Relaxed surfaces of GaMoO3 (C2/m)

Miller indices refer to the conventional cell with roughly a = 12.8 Å, b = 3.1 Å, c = 6.0 Å, beta = 103.3°. A slab's termination, or an adsorbate's site, needn't be the most stable one. Unless it was free, the lattice is the bulk crystal's, which may come from another functional.

A (20-1) slab (12 Ga, 12 Mo and 36 O atoms), relaxed in r2SCAN+U:
60
Lattice="6.3013 0 0 1.6567 7.9224 0 0 0 27.8228" pbc="T T F"
O 3.224 1.615 7.382
O 6.375 1.615 7.382
Ga 1.649 0.831 7.882
Ga 4.8 0.831 7.882
O 1.652 4.276 8.05
O 4.803 4.276 8.05
O 3.305 6.991 8.178
O 6.456 6.991 8.178
Mo 3.234 3.228 8.843
Mo 6.385 3.228 8.843
Mo 1.731 5.996 9.16
Mo 4.882 5.996 9.16
O 1.653 1.903 9.619
O 4.804 1.903 9.619
O 3.298 4.911 10.244
O 6.449 4.911 10.244
O 1.732 7.66 10.544
O 4.883 7.66 10.544
Ga 1.65 0.589 10.928
Ga 4.801 0.589 10.928
Ga 3.296 4.898 12.095
Ga 6.447 4.898 12.095
O 1.72 5.719 12.639
O 4.871 5.719 12.639
O 1.654 0.612 12.795
O 4.805 0.612 12.795
O 3.297 3.204 12.794
O 6.448 3.204 12.794
Mo 1.722 2.43 13.949
Mo 4.872 2.43 13.949
Mo 1.735 7.453 13.874
Mo 4.886 7.453 13.874
O 3.297 1.349 15.028
O 6.448 1.349 15.028
O 3.311 6.679 15.029
O 6.462 6.679 15.029
O 1.737 4.164 15.183
O 4.887 4.164 15.183
Ga 3.312 4.985 15.728
Ga 6.462 4.985 15.728
Ga 3.301 1.371 16.895
Ga 6.452 1.371 16.895
O 1.725 2.223 17.279
O 4.876 2.223 17.279
O 3.309 4.971 17.578
O 6.46 4.971 17.578
O 0.147 0.057 18.203
O 3.298 0.057 18.203
Mo 1.726 3.887 18.663
Mo 4.877 3.887 18.663
Mo 3.374 6.654 18.98
Mo 6.524 6.654 18.98
O 3.302 2.892 19.645
O 6.453 2.892 19.645
O 1.805 5.607 19.773
O 4.956 5.607 19.773
Ga 3.302 1.129 19.941
Ga 6.452 1.129 19.941
O 1.727 0.345 20.44
O 4.877 0.345 20.44

A (100) slab (8 Ga, 8 Mo and 24 O atoms), relaxed in r2SCAN+U:
40
Lattice="6.3013 0 0 -3.1475 6.0277 0 0 0 25.2625" pbc="T T F"
O 0.152 0.608 7.414
O 3.303 0.608 7.414
O 0.152 3.417 7.452
O 3.303 3.417 7.452
Mo 1.727 2.01 7.585
Mo 4.878 2.01 7.585
Ga 0.153 5.036 8.328
Ga 3.303 5.036 8.328
O -1.423 5.061 9.331
O 1.728 5.061 9.331
O 1.735 2 9.641
O 4.886 2 9.641
Ga 0.159 2.108 10.616
Ga 3.31 2.108 10.616
Mo -1.411 5.082 11.442
Mo 1.74 5.082 11.442
O 0.165 3.702 11.481
O 3.316 3.702 11.481
O 0.161 0.557 11.648
O 3.312 0.557 11.648
O -1.339 5.244 13.615
O 1.811 5.244 13.615
Mo 0.233 0.72 13.821
Mo 3.383 0.72 13.821
O 1.808 2.1 13.781
O 4.958 2.1 13.781
Ga -1.337 3.693 14.647
Ga 1.814 3.693 14.647
O 0.238 3.802 15.622
O 3.388 3.802 15.622
O 0.245 0.74 15.931
O 3.395 0.74 15.931
Ga 1.82 0.766 16.934
Ga 4.971 0.766 16.934
Mo 0.246 3.792 17.678
Mo 3.396 3.792 17.678
O 1.821 2.384 17.81
O 4.971 2.384 17.81
O -1.33 5.193 17.848
O 1.821 5.193 17.848

A (111) slab (8 Ga, 8 Mo and 24 O atoms), relaxed in r2SCAN+U:
40
Lattice="6.6145 0 0 0.4274 6.7865 0 0 0 23.9897" pbc="T T F"
O 5.198 0.844 7.305
O 3.404 3.295 7.341
O 1.212 5.416 7.343
Mo 0.415 0.654 7.936
Ga 6.647 4.265 7.994
Mo 3.221 5.111 8.057
Ga 3.9 1.768 8.166
O 2.548 0.495 8.627
O 0.396 2.656 8.62
O 5.241 5.086 8.796
O 4.398 2.342 9.943
O 0.107 0.166 9.969
O 2.589 4.785 9.979
Ga 5.799 5.713 10.449
Mo 6.395 2.254 10.598
Mo 2.562 6.765 10.69
Ga 3.155 3.29 10.89
O 1.822 2.045 11.323
O 6.335 4.218 11.342
O 4.56 6.637 11.426
O 3.677 3.906 12.564
O 1.902 6.325 12.648
O 5.987 1.712 12.666
Ga 4.655 0.466 13.1
Mo 5.675 3.778 13.299
Mo 1.414 1.502 13.392
Ga 2.438 4.83 13.541
O 3.411 1.415 14.047
O 1.088 3.59 14.021
O 5.648 5.758 14.01
O 2.996 5.457 15.193
O 0.799 1.101 15.37
O 5.261 3.261 15.362
Ga 3.91 1.988 15.824
Mo 5.016 5.432 15.932
Ga 1.59 6.278 15.996
Mo 0.78 3.102 16.053
O 4.406 0.461 16.649
O 0.411 5.127 16.647
O 2.612 2.913 16.685

A (11-3) slab (16 Ga, 16 Mo and 48 O atoms), relaxed in r2SCAN+U:
80
Lattice="6.6145 0 0 -3.3345 10.7227 0 0 0 27.6774" pbc="T T F"
Ga -0.661 2.238 7.292
O -0.692 6.055 7.379
O 1.899 7.185 7.482
Mo 0.019 7.732 7.712
O -1.736 8.695 7.995
O 0.533 9.851 8.144
O 0.051 0.359 8.268
Mo -1.334 10.71 8.386
Ga 2.519 5.931 8.531
O 2.563 1.782 8.551
O 5.553 3.194 8.949
O 1.48 4.539 9.057
Mo -0.592 5.179 9.248
Ga 1.97 10.278 9.208
O 4.024 6.016 9.536
O -0.076 7.316 9.744
Ga 2.064 2.947 9.853
Mo -2.089 8.114 9.979
O 2.493 8.653 10.014
O -1.443 10.076 10.3
O 4.848 0.626 10.65
O 0.81 2.048 10.902
Mo 5.386 2.628 10.931
Ga 1.234 7.79 11.031
O 3.352 3.422 11.13
O -0.799 4.723 11.408
O 1.765 6.115 11.633
Ga 1.308 0.441 11.655
Mo 3.808 5.497 11.65
O -2.203 7.461 11.99
O 0.688 8.827 12.404
O 3.359 10.173 12.617
Mo 4.665 0.084 12.661
Ga 0.513 5.192 12.652
O 2.649 0.866 12.882
O 5.116 2.175 13.081
Mo 3.107 2.961 13.269
Ga 3.906 8.556 13.346
O 1.082 3.585 13.371
O 3.705 4.933 13.65
O 0.004 6.271 14.03
Ga -0.197 2.648 14.334
O 2.627 7.619 14.309
Mo 0.601 8.243 14.412
O -1.408 9.029 14.599
O 1.059 10.338 14.798
Mo 2.379 0.397 15.019
Ga 3.196 6.012 15.028
O 0.349 1.031 15.063
O 3.021 2.377 15.276
O -0.702 3.743 15.69
Ga 5.735 0.04 16.025
O 1.944 5.089 16.048
Mo -0.099 5.706 16.03
O 4.508 6.48 16.273
Ga 2.475 3.414 16.649
O 0.356 7.782 16.55
Mo -1.677 8.576 16.749
O 2.898 9.156 16.778
O -1.139 10.577 17.03
O 5.152 1.128 17.38
O 1.216 2.551 17.666
Mo -0.817 3.09 17.701
Ga 1.645 8.257 17.827
O 3.784 3.888 17.936
O -0.316 5.187 18.144
Mo 4.3 6.025 18.432
Ga 1.739 0.926 18.472
O 2.229 6.665 18.623
O -1.845 8.01 18.731
Ga 1.19 5.273 19.15
O 1.145 9.422 19.13
Mo 5.043 0.494 19.294
O 0.378 0.121 19.412
O 3.175 1.353 19.536
O 5.444 2.509 19.685
Mo 3.689 3.472 19.968
O 1.81 4.018 20.198
O 4.401 5.149 20.301
Ga -2.246 8.966 20.387

A (31-3) slab (16 Ga, 16 Mo and 48 O atoms), relaxed in r2SCAN+U:
80
Lattice="8.0368 0 0 -1.4504 9.0682 0 0 0 27.0741" pbc="T T F"
O 4.962 6.009 7.082
Ga 0.767 1.562 7.3
O 5.292 2.437 7.486
O 4.22 8.649 7.61
Mo 4.286 0.958 7.875
Mo 3.343 6.682 7.852
O 2.56 2.033 8.248
O 2.309 5.136 8.156
O 1.845 8.06 8.215
Ga 6.219 6.02 8.357
O -1.02 7.614 8.807
O 7.769 1.534 9.099
Ga 2.67 3.64 9.144
O 7.063 4.611 9.094
Mo 6.055 2.779 9.395
Mo 5.317 8.741 9.414
O 4.482 6.762 9.562
Ga 0.648 7.833 9.575
O 5.004 0.882 9.823
O 4.359 3.962 9.896
O 2.243 0.317 10.608
O 1.596 3.451 10.691
O 1.007 6.468 10.749
Ga 4.581 5.481 10.908
Mo -0.117 4.73 11.033
Mo 0.582 1.542 11.066
Ga 3.892 0.665 11.329
O 6.903 2.841 11.416
O 6.036 8.886 11.397
O 6.248 5.928 11.569
O 4.129 2.247 12.251
O 3.465 5.355 12.367
O 2.941 8.336 12.387
Ga 6.445 7.518 12.511
Mo 2.44 3.448 12.719
Mo 1.748 6.641 12.691
Ga 5.83 2.566 12.92
O 1.302 1.737 13.043
O 0.73 4.735 13.046
O 0.091 7.842 13.215
O 6.003 4.154 13.859
O 6.243 1.191 14.031
O 5.365 7.262 14.028
Ga 1.715 0.362 14.155
Mo 4.346 5.355 14.383
Mo 3.655 8.548 14.355
Ga -0.351 4.479 14.563
O 3.153 3.661 14.687
O 2.629 6.642 14.707
O 3.416 0.682 14.823
O -0.153 6.069 15.506
O 0.641 0.087 15.658
Ga 3.653 2.263 15.745
O 0.058 3.11 15.677
Mo 6.963 1.386 16.008
Mo 6.212 7.267 16.041
Ga 1.514 6.516 16.166
O 5.087 5.528 16.325
O 4.499 8.545 16.383
O 5.302 2.611 16.466
O 1.735 8.034 17.178
O 2.54 2.046 17.251
Ga 5.447 4.164 17.499
O 1.613 5.234 17.512
Mo 1.49 0.149 17.679
Mo 0.777 3.255 17.66
Ga 3.424 8.356 17.93
O 7.812 1.395 17.975
O -0.969 7.385 17.98
O 7.114 4.382 18.267
Ga -0.124 5.976 18.717
O 4.984 0.896 18.826
O 4.249 3.936 18.86
O 3.785 6.861 18.919
Mo 3.259 1.971 19.199
Mo 2.751 5.314 19.222
O 1.874 3.347 19.464
O 2.253 0.491 19.588
Ga 6.778 1.366 19.774
O 1.132 5.987 19.992

A (31-3) slab (16 Ga, 16 Mo and 48 O atoms), relaxed in r2SCAN+U:
80
Lattice="8.0368 0 0 -1.4504 9.0682 0 0 0 28.9731" pbc="T T F"
Ga 6.607 5.746 7.039
O -1.151 7.676 8.05
O 7.212 4.403 8.388
O 7.555 1.456 8.536
Mo 5.262 8.637 8.784
Mo 6.061 2.851 8.887
O 4.606 4.019 9.102
O 4.213 7.096 9.061
O 5.203 0.925 9.186
Ga 0.064 7.911 9.391
O 2.334 0.442 9.712
O 1.547 3.442 10.138
Ga 4.517 5.579 10.074
O 0.934 6.498 10.071
Mo 0.654 1.606 10.328
Mo -0.089 4.667 10.349
Ga 3.96 0.696 10.53
O 6.43 8.64 10.46
O 6.906 2.775 10.765
O 6.218 5.89 10.817
O 4.144 2.267 11.514
O 3.477 5.377 11.622
O 2.898 8.392 11.686
Ga 6.461 7.375 11.855
Mo 2.452 3.468 12.003
Mo 1.77 6.644 11.998
O 1.343 1.728 12.327
Ga 5.783 2.583 12.278
O 0.74 4.772 12.38
O 0.089 7.843 12.508
O 6.016 4.169 13.186
O 6.266 1.187 13.342
O 5.352 7.276 13.316
Ga 1.735 0.368 13.451
Mo 3.629 8.555 13.638
Mo 4.328 5.361 13.662
Ga -0.326 4.484 13.878
O 3.206 3.656 13.997
O 2.621 6.649 14.008
O 3.422 0.685 14.152
O -0.147 6.073 14.821
O 0.654 0.109 14.966
O 0.068 3.102 14.976
Ga 3.601 2.274 15.095
Mo 6.984 1.398 15.311
Mo 6.233 7.272 15.335
Ga 1.54 6.39 15.523
O 5.046 5.572 15.631
O 4.509 8.55 15.657
O 5.296 2.59 15.787
O 1.735 7.984 16.465
O 2.535 1.986 16.593
O 1.931 5.03 16.646
Ga 5.529 4.176 16.695
Mo 1.504 0.114 16.975
Mo 0.823 3.29 16.97
Ga 3.4 8.451 17.118
O -1.073 7.434 17.287
O -0.203 1.381 17.351
O 7.168 4.491 17.459
O 5.093 0.868 18.156
O 4.405 3.984 18.208
Ga -0.685 6.062 18.443
O 3.431 7.186 18.513
Mo 3.363 2.091 18.624
Mo 2.621 5.152 18.645
O 1.728 3.316 18.835
O 2.34 0.26 18.902
Ga 6.795 1.179 18.899
O 0.941 6.316 19.261
Ga 1.76 7.915 19.582
O 6.109 5.833 19.788
O 6.705 2.739 19.871
O 5.648 8.731 19.912
Mo 5.25 3.907 20.086
Mo 4.599 7.189 20.189
O 3.757 5.302 20.437
O 4.1 2.355 20.585
O 2.976 8.15 20.923
Ga 4.705 1.012 21.934

A (113) slab (16 Ga, 16 Mo and 48 O atoms), relaxed in r2SCAN+U:
80
Lattice="6.6145 0 0 -0.9989 11.1631 0 0 0 27.2666" pbc="T T F"
O 4.534 5.838 7.416
O 2.656 3.226 7.679
Mo 2.815 1.083 7.898
Ga 0.049 0.53 8.014
O 0.038 7.653 7.995
O 2.004 10.285 7.978
Mo -0.361 5.866 8.202
O 4.939 1.455 8.287
Ga 3.26 6.68 8.317
O 0.046 3.906 8.847
O 1.799 5.853 8.936
O 3.73 8.215 9.097
Mo 2.011 3.744 9.303
Ga 5.297 2.788 9.489
Ga 2.454 9.534 9.514
O 5.522 10.456 9.45
O 2.171 1.72 9.739
Mo 5.788 8.435 9.731
O 4.024 4.086 9.963
O 5.958 6.259 10.215
O 1.165 8.563 10.542
O 2.96 10.793 10.806
O 5.819 1.949 11.049
Mo 1.367 6.431 11.034
Ga 4.62 5.314 11.201
Ga 2.737 0.92 11.279
O 1.545 4.386 11.307
Mo 4.977 11.037 11.365
O 3.406 6.66 11.578
O 5.268 8.914 11.825
O 1.387 0.002 12.178
O 3.264 2.269 12.426
Mo 0.673 9.048 12.613
O 5.202 4.538 12.722
Ga 3.96 7.974 12.774
Ga 1.999 3.553 12.854
Mo 5.295 2.46 13.005
O 0.772 6.976 12.952
O 2.69 9.233 13.244
O 5.545 0.347 13.48
O 0.694 2.604 13.789
O 2.55 4.881 14.024
Mo 0.944 0.491 14.263
O 4.469 7.138 14.317
Ga 3.24 10.561 14.415
Ga 1.28 6.14 14.495
O 0.038 9.576 14.547
Mo 4.567 5.066 14.656
O 2.974 0.682 14.843
O 4.852 2.949 15.09
O -0.029 5.2 15.444
O 1.834 7.454 15.69
Mo 0.263 3.077 15.904
Ga 3.502 2.031 15.989
O 3.695 9.728 15.961
Ga 0.62 8.8 16.067
O 0.42 1.002 16.219
Mo 3.873 7.683 16.234
O 2.28 3.322 16.463
O 4.075 5.551 16.726
O 5.896 7.855 17.053
O 1.216 10.029 17.306
O 4.067 1.231 17.53
Mo 6.067 5.679 17.537
Ga 0.942 0.163 17.779
O -0.283 3.658 17.818
Ga 2.786 4.58 17.755
Mo 3.229 10.37 17.966
O 1.51 5.9 18.171
O 3.44 8.261 18.331
O 5.194 10.209 18.421
O 1.3 1.496 18.981
Ga 1.979 7.434 18.951
Mo 5.6 8.248 19.066
Ga 6.19 2.42 19.255
O 3.235 3.829 19.291
O 5.202 6.461 19.273
Mo 3.424 1.867 19.371
O 2.585 10.888 19.59
O 0.706 8.277 19.852

A (310) slab (20 Ga, 20 Mo and 60 O atoms), relaxed in r2SCAN+U:
100
Lattice="9.1835 0 0 2.916 10.2981 0 0 0 27.0865" pbc="T T F"
Mo 4.407 0.091 7.905
Mo 10.456 5.24 7.905
O 9.017 0.351 8.449
O 1.474 3.162 8.381
O 5.883 5.5 8.448
O 7.524 8.311 8.381
O 6.216 0.007 8.523
O 4.493 2.184 8.46
O 7.52 2.626 8.521
O 3.082 5.156 8.523
O 10.543 7.333 8.46
O 4.386 7.775 8.521
Ga 7.092 4.323 8.772
Ga 3.959 9.472 8.772
O 2.707 0.068 8.875
O 8.757 5.217 8.875
Ga 3.199 3.327 9.033
Ga 9.248 8.476 9.033
Mo 9.282 2.029 9.548
Mo 6.148 7.178 9.548
Mo 6.112 1.72 9.77
Mo 2.978 6.869 9.77
Ga 3.053 0.295 10.706
Ga 9.102 5.444 10.706
O 6.297 3.623 10.858
O 3.34 3.653 10.886
O 3.164 8.772 10.858
O 9.39 8.802 10.886
O 7.812 1.194 10.98
O 1.592 1.318 10.971
O 4.679 6.343 10.98
O 7.642 6.467 10.971
O 9.245 3.645 11.116
O 6.111 8.794 11.116
O 4.673 0.99 11.218
O 10.723 6.139 11.218
Ga 4.823 4.56 11.497
Ga 10.872 9.709 11.497
Mo 1.812 2.951 12.2
Mo 7.862 8.1 12.2
Mo 7.703 2.875 12.349
Mo 4.569 8.024 12.349
Ga 4.76 1.237 13.052
Ga 10.809 6.386 13.052
O 4.901 4.723 13.357
O 10.951 9.872 13.357
O 3.293 2.211 13.529
O 9.409 2.195 13.473
O 6.275 7.344 13.473
O 9.343 7.36 13.529
O 1.746 4.608 13.613
O 7.861 4.592 13.558
O 4.727 9.741 13.558
O 7.795 9.757 13.613
O 6.253 2.08 13.73
O 3.119 7.229 13.73
Ga 0.345 0.417 14.034
Ga 6.395 5.566 14.034
Mo 3.452 3.927 14.738
Mo 9.501 9.076 14.738
Mo 9.342 3.852 14.886
Mo 6.209 9.001 14.886
Ga 6.332 2.242 15.59
Ga 3.198 7.391 15.59
O 0.432 0.664 15.868
O 6.481 5.813 15.868
O 1.91 3.158 15.971
O 7.959 8.307 15.971
O 3.512 0.335 16.116
O 6.476 0.459 16.106
O 9.562 5.484 16.116
O 3.342 5.608 16.106
O 7.814 3.15 16.201
O 4.857 3.18 16.228
O 4.68 8.299 16.201
O 10.907 8.329 16.228
Ga 2.052 1.359 16.38
Ga 8.102 6.508 16.38
Mo 5.043 5.082 17.317
Mo 11.092 10.231 17.317
Mo 1.872 4.773 17.538
Mo 7.922 9.922 17.538
Ga 7.956 3.476 18.053
Ga 4.822 8.625 18.053
O 2.397 1.585 18.212
O 8.447 6.734 18.212
Ga 4.062 2.479 18.314
Ga 10.112 7.628 18.314
O 5.271 1.302 18.638
O 8.072 1.646 18.563
O 3.635 4.176 18.565
O 6.661 4.619 18.626
O 2.137 6.452 18.638
O 4.939 6.795 18.563
O 9.684 9.325 18.565
O 3.528 9.768 18.626
O 9.68 3.64 18.705
O 6.546 8.789 18.705
Mo 0.698 1.563 19.181
Mo 6.748 6.712 19.181
